Relaxed structures: P21/m HfSe3(101) on I-42m Cu2CdGeTe4(103)

3 cells of HfSe3(101) on 2 of Cu2CdGeTe4(103), with [010] along [3-1-1]; the film is strained by +4.8% and +0.5% in the plane and −1.5% along its normal. The learned potential PET-MAD placed the film on the substrate, for up to three pairs of terminations. DFT then relaxed up to 6 Å on each side of the interface, with the rest of the substrate held and the rest of the film rigid, and the same atoms of each slab alone.

The interface (14 Cd, 28 Cu, 14 Ge, 30 Hf, 90 Se and 56 Te atoms), relaxed in r2SCAN+rVV10:
232
Lattice="3.0763 10.991 0 -12.3054 0 0 0 0 60.48" pbc="T T F"
Te -4.323 9.963 7.819
Te 1.83 9.963 7.819
Te -10.214 5.417 8.308
Te -4.061 5.417 8.308
Cu -9.13 0.486 8.603
Cu -2.977 0.486 8.603
Cd -5.516 7.652 8.989
Cd 0.636 7.652 8.989
Te -11.048 1.73 9.418
Te -4.896 1.73 9.418
Cu -5.698 4.257 9.702
Cu 0.455 4.257 9.702
Ge -9.135 10.418 10.007
Ge -2.982 10.418 10.007
Cu -9.482 6.182 10.635
Cu -3.329 6.182 10.635
Te -7.801 8.208 10.572
Te -1.648 8.208 10.572
Te -7.686 4.325 11.196
Te -1.533 4.325 11.196
Cd -9.224 1.967 11.603
Cd -3.072 1.967 11.603
Te -4.529 10.698 12.136
Te 1.623 10.698 12.136
Cu -6.167 8.744 12.463
Cu -0.014 8.744 12.463
Te -4.703 6.663 12.748
Te 1.45 6.663 12.748
Ge -6.153 4.559 13.314
Ge 0 4.559 13.314
Te -10.855 2.448 13.907
Te -4.702 2.448 13.907
Cu -6.153 0.354 14.149
Cu 0 0.354 14.149
Te -7.603 9.4 14.487
Te -1.45 9.4 14.487
Cd -9.229 7.142 14.985
Cd -3.076 7.142 14.985
Te -7.603 4.884 15.482
Te -1.45 4.884 15.482
Cu -9.229 2.938 15.82
Cu -3.076 2.938 15.82
Te -7.779 0.844 16.063
Te -1.626 0.844 16.063
Ge -6.153 9.725 16.655
Ge 0 9.725 16.655
Te -4.702 7.614 17.248
Te 1.45 7.614 17.248
Cu -6.153 5.521 17.491
Cu 0 5.521 17.491
Te -10.679 3.575 17.829
Te -4.527 3.575 17.829
Cd -6.153 1.317 18.326
Cd 0 1.317 18.326
Te -7.603 10.05 18.823
Te -1.45 10.05 18.823
Cu -9.229 8.104 19.161
Cu -3.076 8.104 19.161
Te -7.779 6.011 19.404
Te -1.626 6.011 19.404
Ge -9.229 3.9 19.997
Ge -3.076 3.9 19.997
Te -7.779 1.789 20.589
Te -1.626 1.789 20.589
Cu -6.153 10.687 20.832
Cu 0 10.687 20.832
Te -4.527 8.741 21.17
Te 1.626 8.741 21.17
Cd -6.153 6.483 21.667
Cd 0 6.483 21.667
Te -10.679 4.225 22.165
Te -4.527 4.225 22.165
Cu -6.153 2.279 22.503
Cu 0 2.279 22.503
Te -10.855 0.186 22.745
Te -4.702 0.186 22.745
Ge -9.229 9.066 23.338
Ge -3.076 9.066 23.338
Te -7.779 6.956 23.931
Te -1.626 6.956 23.931
Cu -9.229 4.862 24.173
Cu -3.076 4.862 24.173
Te -7.603 2.917 24.511
Te -1.45 2.917 24.511
Cd -9.226 0.654 25.023
Cd -3.086 0.683 25.004
Te 1.591 9.403 25.495
Te -4.505 9.403 25.562
Cu 0 7.457 25.816
Cu -6.156 7.457 25.856
Te 1.414 5.34 26.044
Te -4.702 5.349 26.067
Ge -6.077 3.184 26.679
Ge -0.037 3.244 26.718
Te -4.649 1.034 27.307
Te -10.855 1.123 27.283
Cu -9.258 10.033 27.482
Cu -3.141 10 27.683
Te -1.447 8.047 27.798
Te -7.658 8.103 27.848
Cd -8.86 5.504 27.934
Cd -3.19 5.87 28.44
Cu -8.796 1.367 28.653
Cu -2.789 1.652 28.882
Te -7.377 3.425 28.925
Te -1.351 3.719 28.92
Te 1.562 10.546 29.45
Te -4.566 10.453 29.752
Ge 0.138 8.378 29.867
Ge -6.169 8.425 30.06
Te -10.075 6.681 30.321
Te -5.047 6.184 30.452
Se -3.386 1.22 31.833
Se -1.376 8.535 31.786
Se -2.237 4.803 31.93
Se 0.112 2.09 32.168
Se -7.075 8.658 32.312
Se 0.94 5.729 32.367
Se 1.916 9.626 32.386
Se -8.009 4.839 32.851
Se -8.905 1.097 33.181
Hf -9.268 7.315 33.321
Hf -10.342 3.426 33.468
Hf -8.278 10.858 33.513
Se -4.717 1.649 33.761
Hf -2.228 2.82 33.781
Se -3.666 5.174 33.781
Hf -1.384 6.64 33.808
Hf -0.387 10.215 33.793
Se -2.766 8.93 34.009
Se -0.216 4.293 34.908
Se 0.738 7.935 34.894
Se -1.317 0.586 34.957
Se -8.913 5.185 35.025
Se -8.138 8.826 35.161
Se -10.01 1.48 35.265
Se -4.347 9.45 36.211
Se -6.431 2.149 36.253
Se -5.406 5.804 36.256
Se -2.998 3.11 36.519
Se -1.995 6.755 36.542
Se -0.973 10.447 36.55
Se 0.424 2.073 37.617
Se 1.449 5.737 37.617
Se 2.474 9.4 37.617
Hf -1.98 0.831 37.654
Hf -0.955 4.495 37.654
Hf 0.071 8.158 37.654
Hf -6.343 0.169 38.137
Hf -5.317 3.833 38.137
Hf -4.292 7.496 38.137
Se -7.721 2.611 38.182
Se -6.696 6.274 38.182
Se -5.67 9.938 38.182
Se -4.284 1.564 39.25
Se -3.258 5.228 39.25
Se -2.233 8.892 39.25
Se -0.855 2.514 39.549
Se 0.17 6.178 39.549
Se 1.196 9.841 39.549
Se -9.481 3.13 40.581
Se -8.456 6.794 40.581
Se -7.43 10.457 40.581
Se -7.066 0.422 40.874
Se -6.041 4.085 40.874
Se -5.015 7.749 40.874
Hf -5.009 1.815 41.988
Se -2.605 3.057 41.951
Hf -3.984 5.478 41.988
Se -1.58 6.72 41.951
Hf -2.958 9.142 41.988
Se -0.554 10.384 41.951
Hf -9.371 1.153 42.47
Se -10.75 3.594 42.516
Hf -8.346 4.816 42.47
Se -9.725 7.258 42.516
Hf -7.32 8.48 42.47
Se -8.699 10.922 42.516
Se -7.312 2.548 43.584
Se -6.287 6.212 43.584
Se -5.261 9.875 43.584
Se -3.884 3.498 43.882
Se -2.858 7.161 43.882
Se -1.833 10.825 43.882
Se -1.23 0.45 44.915
Se -0.205 4.114 44.915
Se 0.821 7.778 44.915
Se -10.095 1.405 45.208
Se -9.069 5.069 45.208
Se -8.044 8.733 45.208
Se -6.659 0.377 46.285
Hf -8.038 2.798 46.322
Se -5.634 4.04 46.285
Hf -7.012 6.462 46.322
Se -4.609 7.704 46.285
Hf -5.987 10.126 46.322
Se -2.499 0.914 46.849
Hf -0.095 2.136 46.804
Se -1.474 4.578 46.849
Hf 0.931 5.8 46.804
Se -0.448 8.242 46.849
Hf 1.956 9.464 46.804
Se -10.342 3.525 47.938
Se -9.317 7.189 47.938
Se -8.291 10.853 47.938
Se -7.959 0.808 48.198
Se -6.934 4.472 48.198
Se -5.908 8.135 48.198
Se -4.369 1.415 49.288
Se -3.344 5.079 49.288
Se -2.318 8.742 49.288
Se -0.811 2.366 49.499
Se 0.214 6.029 49.499
Se 1.24 9.693 49.499
Hf -12.159 0.119 50.736
Hf -11.133 3.783 50.736
Hf -10.108 7.447 50.736
Se -9.738 1.413 50.78
Se -8.713 5.077 50.78
Se -7.687 8.74 50.78
Hf -2.957 2.993 51.04
Hf -1.932 6.657 51.04
Hf -0.907 10.321 51.04
Se -5.396 1.714 51.396
Se -4.371 5.377 51.396
Se -3.345 9.041 51.396
Se -2.147 0.778 52.304
Se -1.122 4.442 52.304
Se -0.096 8.105 52.304
Se -11.133 1.813 52.633
Se -10.108 5.477 52.633
Se -9.082 9.14 52.633

The strained slab of P21/m HfSe3(101) alone (30 Hf and 90 Se atoms), relaxed in r2SCAN+rVV10:
120
Lattice="3.0763 10.991 0 -12.3054 0 0 0 0 34.56" pbc="T T F"
Se -3.23 1.098 6.896
Se -2.205 4.761 6.896
Se -1.18 8.425 6.896
Se 0.058 2.142 7.19
Se 1.083 5.805 7.191
Se 2.108 9.469 7.191
Se -8.997 1.212 8.07
Se -7.972 4.876 8.069
Se -6.947 8.54 8.068
Hf -10.404 3.592 8.456
Hf -9.379 7.256 8.456
Hf -8.353 10.919 8.456
Se -4.627 1.499 8.752
Hf -2.206 2.793 8.783
Se -3.601 5.163 8.753
Hf -1.181 6.457 8.783
Se -2.576 8.826 8.753
Hf -0.155 10.12 8.783
Se -1.249 0.546 10.012
Se -0.223 4.21 10.012
Se 0.802 7.873 10.012
Se -9.994 1.502 10.195
Se -8.968 5.165 10.195
Se -7.942 8.829 10.195
Se -6.412 2.079 11.302
Se -5.386 5.743 11.302
Se -4.361 9.407 11.302
Se -2.993 3.04 11.566
Se -1.967 6.704 11.566
Se -0.942 10.368 11.566
Hf -1.962 0.763 12.7
Se 0.442 2.005 12.663
Hf -0.936 4.426 12.7
Se 1.468 5.668 12.663
Hf 0.089 8.09 12.7
Se 2.493 9.332 12.663
Hf -6.324 0.101 13.182
Se -7.703 2.542 13.227
Hf -5.298 3.764 13.182
Se -6.677 6.206 13.227
Hf -4.273 7.428 13.182
Se -5.652 9.87 13.227
Se -4.265 1.496 14.295
Se -3.239 5.16 14.295
Se -2.214 8.823 14.295
Se -0.837 2.446 14.594
Se 0.189 6.109 14.594
Se 1.214 9.773 14.594
Se -9.463 3.062 15.626
Se -8.437 6.726 15.626
Se -7.412 10.389 15.626
Se -7.047 0.353 15.919
Se -6.022 4.017 15.919
Se -4.997 7.681 15.919
Hf -4.99 1.746 17.033
Se -2.587 2.988 16.997
Hf -3.965 5.41 17.033
Se -1.561 6.652 16.997
Hf -2.94 9.074 17.033
Se -0.536 10.316 16.997
Hf -9.353 1.084 17.516
Hf -8.327 4.748 17.516
Hf -7.302 8.412 17.516
Se -10.732 3.526 17.561
Se -9.706 7.19 17.561
Se -8.681 10.854 17.561
Se -7.294 2.48 18.629
Se -6.268 6.144 18.629
Se -5.243 9.807 18.629
Se -3.865 3.429 18.928
Se -2.84 7.093 18.928
Se -1.814 10.757 18.928
Se -1.211 0.382 19.96
Se -0.186 4.046 19.96
Se 0.839 7.709 19.96
Se -10.076 1.337 20.253
Se -9.051 5.001 20.253
Se -8.025 8.664 20.253
Se -6.641 0.308 21.33
Se -5.615 3.972 21.33
Se -4.59 7.636 21.33
Hf -8.019 2.73 21.367
Hf -6.994 6.394 21.367
Hf -5.968 10.057 21.367
Hf -0.076 2.068 21.849
Hf 0.949 5.732 21.849
Hf 1.975 9.395 21.849
Se -2.48 0.846 21.895
Se -1.455 4.51 21.895
Se -0.429 8.174 21.895
Se -10.324 3.457 22.984
Se -9.298 7.121 22.984
Se -8.273 10.784 22.984
Se -7.94 0.74 23.243
Se -6.915 4.403 23.243
Se -5.89 8.067 23.243
Se -4.351 1.347 24.333
Se -3.325 5.01 24.333
Se -2.3 8.674 24.333
Se -0.793 2.297 24.544
Se 0.233 5.961 24.544
Se 1.258 9.625 24.544
Hf -12.14 0.051 25.782
Se -9.72 1.345 25.825
Hf -11.115 3.715 25.782
Se -8.694 5.008 25.825
Hf -10.089 7.378 25.782
Se -7.669 8.672 25.825
Hf -2.939 2.925 26.085
Hf -1.913 6.589 26.085
Hf -0.888 10.252 26.085
Se -5.378 1.645 26.441
Se -4.352 5.309 26.441
Se -3.327 8.973 26.441
Se -2.129 0.71 27.349
Se -1.103 4.373 27.349
Se -0.078 8.037 27.349
Se -11.115 1.745 27.678
Se -10.089 5.408 27.678
Se -9.064 9.072 27.678

The interface (14 Cd, 28 Cu, 14 Ge, 30 Hf, 90 Se and 56 Te atoms), relaxed in r2SCAN+rVV10:
232
Lattice="3.0763 10.991 0 -12.3054 0 0 0 0 60.48" pbc="T T F"
Te -10.949 1.466 7.668
Te -4.796 1.466 7.668
Te -7.671 8.218 8.5
Te -1.518 8.218 8.5
Ge -8.741 10.467 8.856
Ge -2.588 10.467 8.856
Te -7.42 4.279 9.286
Te -1.267 4.279 9.286
Cu -8.814 6.329 9.698
Cu -2.661 6.329 9.698
Cd -9.17 2.147 9.779
Cd -3.018 2.147 9.779
Te -4.622 10.705 10.394
Te 1.53 10.705 10.394
Cu -6.293 8.735 10.622
Cu -0.141 8.735 10.622
Te -4.752 6.702 10.994
Te 1.401 6.702 10.994
Ge -6.144 4.538 11.532
Ge 0.008 4.538 11.532
Te -10.821 2.442 12.102
Te -4.668 2.442 12.102
Cu -6.164 0.377 12.358
Cu -0.011 0.377 12.358
Te -7.627 9.409 12.714
Te -1.474 9.409 12.714
Cd -9.229 7.142 13.206
Cd -3.076 7.142 13.206
Te -7.603 4.884 13.703
Te -1.45 4.884 13.703
Cu -9.229 2.938 14.041
Cu -3.076 2.938 14.041
Te -7.779 0.844 14.284
Te -1.626 0.844 14.284
Ge -6.153 9.725 14.877
Ge 0 9.725 14.877
Te -4.702 7.614 15.469
Te 1.45 7.614 15.469
Cu -6.153 5.521 15.712
Cu 0 5.521 15.712
Te -10.679 3.575 16.05
Te -4.527 3.575 16.05
Cd -6.153 1.317 16.547
Cd 0 1.317 16.547
Te -7.603 10.05 17.044
Te -1.45 10.05 17.044
Cu -9.229 8.104 17.383
Cu -3.076 8.104 17.383
Te -7.779 6.011 17.625
Te -1.626 6.011 17.625
Ge -9.229 3.9 18.218
Ge -3.076 3.9 18.218
Te -7.779 1.789 18.811
Te -1.626 1.789 18.811
Cu -6.153 10.687 19.053
Cu 0 10.687 19.053
Te -4.527 8.741 19.391
Te 1.626 8.741 19.391
Cd -6.153 6.483 19.889
Cd 0 6.483 19.889
Te -10.679 4.225 20.386
Te -4.527 4.225 20.386
Cu -6.153 2.279 20.724
Cu 0 2.279 20.724
Te -10.855 0.186 20.967
Te -4.702 0.186 20.967
Ge -9.229 9.066 21.559
Ge -3.076 9.066 21.559
Te -7.779 6.956 22.152
Te -1.626 6.956 22.152
Cu -9.229 4.862 22.395
Cu -3.076 4.862 22.395
Te -7.603 2.917 22.732
Te -1.45 2.917 22.732
Cd -9.229 0.658 23.23
Cd -3.076 0.658 23.23
Te -4.527 9.391 23.727
Te 1.626 9.391 23.727
Cu -6.153 7.445 24.065
Cu 0 7.445 24.065
Te -4.702 5.352 24.308
Te 1.45 5.352 24.308
Ge -6.153 3.242 24.901
Ge 0 3.242 24.901
Te -4.755 1.084 25.437
Te -10.828 1.149 25.51
Cu -9.186 10.032 25.698
Cu -3.216 10.049 25.851
Te -1.487 8.122 25.983
Te -7.57 8.099 26.11
Cd -9.158 5.814 26.547
Cd -3.058 5.834 26.603
Te -7.727 3.426 27.017
Te -1.459 3.53 27.065
Cu -3.092 1.558 27.273
Te 1.549 10.572 27.629
Cu -9.487 1.595 27.662
Te -4.795 10.565 27.828
Ge 0.16 8.374 28.003
Ge -6.269 8.415 28.401
Cu -5.8 3.834 28.515
Cu 0.417 3.936 28.692
Te -4.899 6.155 28.82
Te 1.482 6.243 28.793
Te -4.086 2.309 29.463
Cd -5.688 0.107 29.605
Cd -12.178 0.361 29.845
Te -1.66 8.44 29.805
Te -10.358 2.406 29.919
Cu -10.098 7.881 30.604
Te -7.792 8.867 30.592
Cu -4.052 6.075 31.153
Se 0.222 8.598 31.825
Se -1.926 1.382 31.857
Se -0.89 5.057 31.98
Se -5.283 0.332 32.442
Se -4.187 4.072 32.459
Se -3.148 7.745 32.537
Se -8.516 1.36 33.265
Se -7.444 4.997 33.286
Se -6.458 8.641 33.313
Hf -6.088 2.614 33.667
Se -0.498 1.005 33.809
Se 0.59 4.64 33.778
Hf -5.063 6.302 33.802
Hf -4.105 9.952 33.762
Hf -1.852 3.369 33.889
Hf -0.749 7.016 33.929
Hf 0.22 10.646 33.859
Se 1.614 8.363 34.067
Se -3.855 1.934 35.081
Se -2.785 5.609 35.145
Se -1.79 9.284 35.107
Se -7.477 1.064 35.418
Se -6.466 4.663 35.438
Se -5.332 8.348 35.539
Se -11.001 0.417 36.404
Se -9.972 4.076 36.413
Se -8.963 7.755 36.377
Se -1.068 3.113 36.653
Se -0.041 6.766 36.681
Se 0.97 10.469 36.666
Se -5.527 0.488 37.769
Hf -3.123 1.73 37.805
Se -4.502 4.152 37.769
Hf -2.098 5.394 37.805
Se -3.476 7.816 37.769
Hf -1.072 9.057 37.805
Hf -11.066 2.392 38.288
Se -8.662 3.614 38.333
Hf -10.041 6.056 38.288
Se -7.637 7.278 38.333
Hf -9.016 9.72 38.288
Se -6.611 10.941 38.333
Se -0.82 0.997 39.401
Se 0.205 4.66 39.401
Se 1.231 8.324 39.401
Se -4.248 0.047 39.7
Se -3.223 3.711 39.7
Se -2.198 7.375 39.7
Se -6.902 3.095 40.732
Se -5.877 6.758 40.732
Se -4.851 10.422 40.732
Se -10.343 2.139 41.025
Se -9.318 5.803 41.025
Se -8.292 9.467 41.025
Hf -0.095 0.746 42.139
Se -1.473 3.168 42.102
Hf 0.931 4.41 42.139
Se -0.448 6.832 42.102
Hf 1.956 8.074 42.139
Se 0.578 10.495 42.102
Hf -8.038 1.408 42.622
Hf -7.012 5.072 42.622
Hf -5.987 8.736 42.622
Se -5.633 2.63 42.667
Se -4.608 6.294 42.667
Se -3.583 9.958 42.667
Se -10.097 0.013 43.735
Se -9.071 3.677 43.735
Se -8.046 7.34 43.735
Se -0.194 2.727 44.034
Se 0.831 6.391 44.034
Se 1.857 10.054 44.034
Se -3.874 2.111 45.066
Se -2.848 5.774 45.066
Se -1.823 9.438 45.066
Se -7.314 1.156 45.359
Se -6.289 4.819 45.359
Se -5.263 8.483 45.359
Se -10.75 2.184 46.436
Se -9.724 5.848 46.436
Se -8.699 9.512 46.436
Hf -8.346 3.426 46.473
Hf -7.32 7.09 46.473
Hf -6.295 10.754 46.473
Hf -5.009 0.425 46.955
Se -2.605 1.647 47.001
Hf -3.984 4.088 46.955
Se -1.579 5.31 47.001
Hf -2.958 7.752 46.955
Se -0.554 8.974 47.001
Se -6.041 2.7 48.09
Se -5.016 6.363 48.09
Se -3.99 10.027 48.09
Se -9.45 1.753 48.349
Se -8.425 5.417 48.349
Se -7.399 9.081 48.349
Se -0.734 1.146 49.439
Se 0.291 4.81 49.439
Se 1.316 8.474 49.439
Se -4.292 0.195 49.65
Se -3.267 3.859 49.65
Se -2.241 7.523 49.65
Se -7.671 1.148 50.931
Hf -5.25 2.442 50.888
Se -6.645 4.812 50.931
Hf -4.225 6.105 50.888
Se -5.62 8.476 50.931
Hf -3.199 9.769 50.888
Hf -1.121 3.231 51.191
Hf -0.095 6.895 51.191
Hf 0.93 10.559 51.191
Se -12.013 0.847 51.547
Se -10.987 4.511 51.547
Se -9.962 8.175 51.547
Se -2.956 1.783 52.455
Se -1.931 5.447 52.455
Se -0.905 9.111 52.455
Se -6.276 0.748 52.784
Se -5.25 4.412 52.784
Se -4.225 8.075 52.784

The interface (14 Cd, 28 Cu, 14 Ge, 30 Hf, 90 Se and 56 Te atoms), relaxed in r2SCAN+rVV10:
232
Lattice="3.0763 10.991 0 -12.3054 0 0 0 0 64" pbc="T T F"
Te -10.949 1.466 7.686
Te -4.796 1.466 7.686
Te -7.671 8.218 8.518
Te -1.518 8.218 8.518
Ge -8.741 10.467 8.874
Ge -2.588 10.467 8.874
Te -7.42 4.279 9.304
Te -1.267 4.279 9.304
Cu -8.814 6.329 9.716
Cu -2.661 6.329 9.716
Cd -9.17 2.147 9.797
Cd -3.018 2.147 9.797
Te -4.622 10.705 10.412
Te 1.53 10.705 10.412
Cu -6.293 8.735 10.64
Cu -0.141 8.735 10.64
Te -4.752 6.702 11.012
Te 1.401 6.702 11.012
Ge -6.144 4.538 11.55
Ge 0.008 4.538 11.55
Te -10.821 2.442 12.12
Te -4.668 2.442 12.12
Cu -6.164 0.377 12.376
Cu -0.011 0.377 12.376
Te -7.627 9.409 12.732
Te -1.474 9.409 12.732
Cd -9.229 7.142 13.224
Cd -3.076 7.142 13.224
Te -7.603 4.884 13.721
Te -1.45 4.884 13.721
Cu -9.229 2.938 14.059
Cu -3.076 2.938 14.059
Te -7.779 0.844 14.302
Te -1.626 0.844 14.302
Ge -6.153 9.725 14.894
Ge 0 9.725 14.894
Te -4.702 7.614 15.487
Te 1.45 7.614 15.487
Cu -6.153 5.521 15.73
Cu 0 5.521 15.73
Te -10.679 3.575 16.068
Te -4.527 3.575 16.068
Cd -6.153 1.317 16.565
Cd 0 1.317 16.565
Te -7.603 10.05 17.062
Te -1.45 10.05 17.062
Cu -9.229 8.104 17.401
Cu -3.076 8.104 17.401
Te -7.779 6.011 17.643
Te -1.626 6.011 17.643
Ge -9.229 3.9 18.236
Ge -3.076 3.9 18.236
Te -7.779 1.789 18.828
Te -1.626 1.789 18.828
Cu -6.153 10.687 19.071
Cu 0 10.687 19.071
Te -4.527 8.741 19.409
Te 1.626 8.741 19.409
Cd -6.153 6.483 19.907
Cd 0 6.483 19.907
Te -10.679 4.225 20.404
Te -4.527 4.225 20.404
Cu -6.153 2.279 20.742
Cu 0 2.279 20.742
Te -10.855 0.186 20.984
Te -4.702 0.186 20.984
Ge -9.229 9.066 21.577
Ge -3.076 9.066 21.577
Te -7.779 6.956 22.17
Te -1.626 6.956 22.17
Cu -9.229 4.862 22.413
Cu -3.076 4.862 22.413
Te -7.603 2.917 22.75
Te -1.45 2.917 22.75
Cd -9.229 0.658 23.248
Cd -3.076 0.658 23.248
Te -4.527 9.391 23.745
Te 1.626 9.391 23.745
Cu -6.153 7.445 24.083
Cu 0 7.445 24.083
Te -4.702 5.352 24.326
Te 1.45 5.352 24.326
Ge -6.153 3.242 24.919
Ge 0 3.242 24.919
Te -10.846 1.135 25.513
Te -4.712 1.123 25.48
Cu -3.086 10.015 25.778
Cu -9.259 10.055 25.759
Te -7.678 8.06 26.019
Te -1.397 8.094 26.149
Cd -9.265 5.771 26.641
Cd -3.013 5.823 26.563
Te -7.649 3.496 27.089
Te -1.478 3.48 27.085
Cu -3.265 1.645 27.506
Cu -9.445 1.649 27.602
Te -4.743 10.591 27.647
Te 1.352 10.558 27.62
Ge -6.092 8.359 28.067
Ge 0.044 8.35 28.383
Cu 0.511 3.808 28.566
Te -4.774 6.19 28.735
Cd -11.794 0.401 29.029
Te 1.474 6.132 29.008
Cu -6.155 3.999 29.082
Cd -5.665 0.214 29.475
Te -4.182 2.507 29.685
Te -10.226 2.417 29.936
Te -7.794 8.817 30.07
Cu -8.65 6.466 30.263
Cu -3.61 7.798 30.278
Te -1.377 8.859 30.523
Se -7.474 4.628 31.036
Se -7.586 1.232 31.525
Se -5.483 8.664 31.608
Se -5.403 4.938 32.409
Se -5.843 1.028 33.214
Hf -7.355 3.238 33.487
Se -3.714 8.26 33.514
Hf -5.103 10.575 33.593
Hf -6.206 7.106 33.783
Se -9.363 1.906 34.44
Se -8.297 5.634 34.425
Se -7.324 9.377 34.445
Se -4.085 0.479 35.727
Se -3.09 4.163 35.718
Se -1.974 7.798 35.72
Se -6.394 3.165 36.033
Se -4.337 10.465 36.143
Se -5.34 6.767 36.171
Se -10.881 0.466 37.113
Se -9.868 4.119 37.107
Se -8.837 7.783 37.111
Hf -8.476 1.769 37.164
Hf -7.478 5.415 37.169
Hf -6.447 9.103 37.184
Se -2.709 0.1 37.616
Hf -4.113 2.462 37.631
Se -1.682 3.741 37.56
Hf -2.036 9.772 37.642
Hf -3.035 6.125 37.653
Se -0.652 7.424 37.712
Se -6.162 1.069 38.757
Se -5.136 4.733 38.757
Se -4.111 8.397 38.757
Se -9.59 0.12 39.056
Se -8.564 3.783 39.056
Se -7.539 7.447 39.056
Se 0.062 3.167 40.088
Se 1.087 6.831 40.088
Se 2.113 10.495 40.088
Se -3.379 2.212 40.381
Se -2.353 5.876 40.381
Se -1.328 9.539 40.381
Hf -5.436 0.819 41.495
Se -6.814 3.241 41.458
Hf -4.41 4.482 41.495
Se -5.789 6.904 41.458
Hf -3.385 8.146 41.495
Se -4.763 10.568 41.458
Hf -1.074 1.481 41.977
Se -10.975 2.703 42.023
Hf -0.048 5.145 41.977
Se -9.949 6.367 42.023
Hf 0.977 8.808 41.977
Se -8.924 10.03 42.023
Se -3.133 0.085 43.091
Se -2.107 3.749 43.091
Se -1.082 7.413 43.091
Se -5.536 2.8 43.389
Se -4.51 6.463 43.389
Se -3.485 10.127 43.389
Se -9.215 2.183 44.422
Se -8.19 5.847 44.422
Se -7.164 9.511 44.422
Se -0.35 1.228 44.715
Se 0.675 4.892 44.715
Se 1.701 8.556 44.715
Se -3.786 2.257 45.792
Hf -1.382 3.499 45.829
Se -2.76 5.921 45.792
Hf -0.356 7.162 45.829
Se -1.735 9.584 45.792
Hf 0.669 10.826 45.829
Hf -10.35 0.497 46.311
Hf -9.325 4.161 46.311
Hf -8.299 7.825 46.311
Se -7.946 1.719 46.356
Se -6.92 5.383 46.356
Se -5.895 9.046 46.356
Se -11.384 2.765 47.425
Se -10.358 6.429 47.425
Se -9.333 10.093 47.425
Se -2.507 1.816 47.723
Se -1.481 5.479 47.723
Se -0.456 9.143 47.723
Se -6.186 1.2 48.756
Se -5.161 4.863 48.756
Se -4.135 8.527 48.756
Se -9.627 0.244 49.049
Se -8.601 3.908 49.049
Se -7.576 7.572 49.049
Se -0.766 1.217 50.233
Hf -10.647 2.509 50.173
Se 0.259 4.881 50.233
Hf -9.621 6.172 50.173
Se 1.284 8.545 50.233
Hf -8.596 9.836 50.173
Hf -6.252 3.208 50.639
Hf -5.226 6.872 50.639
Hf -4.201 10.535 50.639
Se -4.87 0.834 50.672
Se -3.844 4.498 50.672
Se -2.819 8.162 50.672
Se -8.351 1.83 51.717
Se -7.326 5.493 51.717
Se -6.3 9.157 51.717
Se -11.678 0.813 52.079
Se -10.653 4.477 52.079
Se -9.627 8.14 52.079
Se -5.453 2.994 53.343
Se -4.427 6.657 53.343
Se -3.402 10.321 53.343
Hf -7.523 1.599 54.282
Hf -6.498 5.262 54.282
Hf -5.473 8.926 54.282
Se -9.91 0.289 54.709
Se -8.885 3.953 54.709
Se -7.859 7.617 54.709
Se -7.19 3.486 56.295
Se -6.165 7.15 56.295
Se -5.14 10.813 56.295
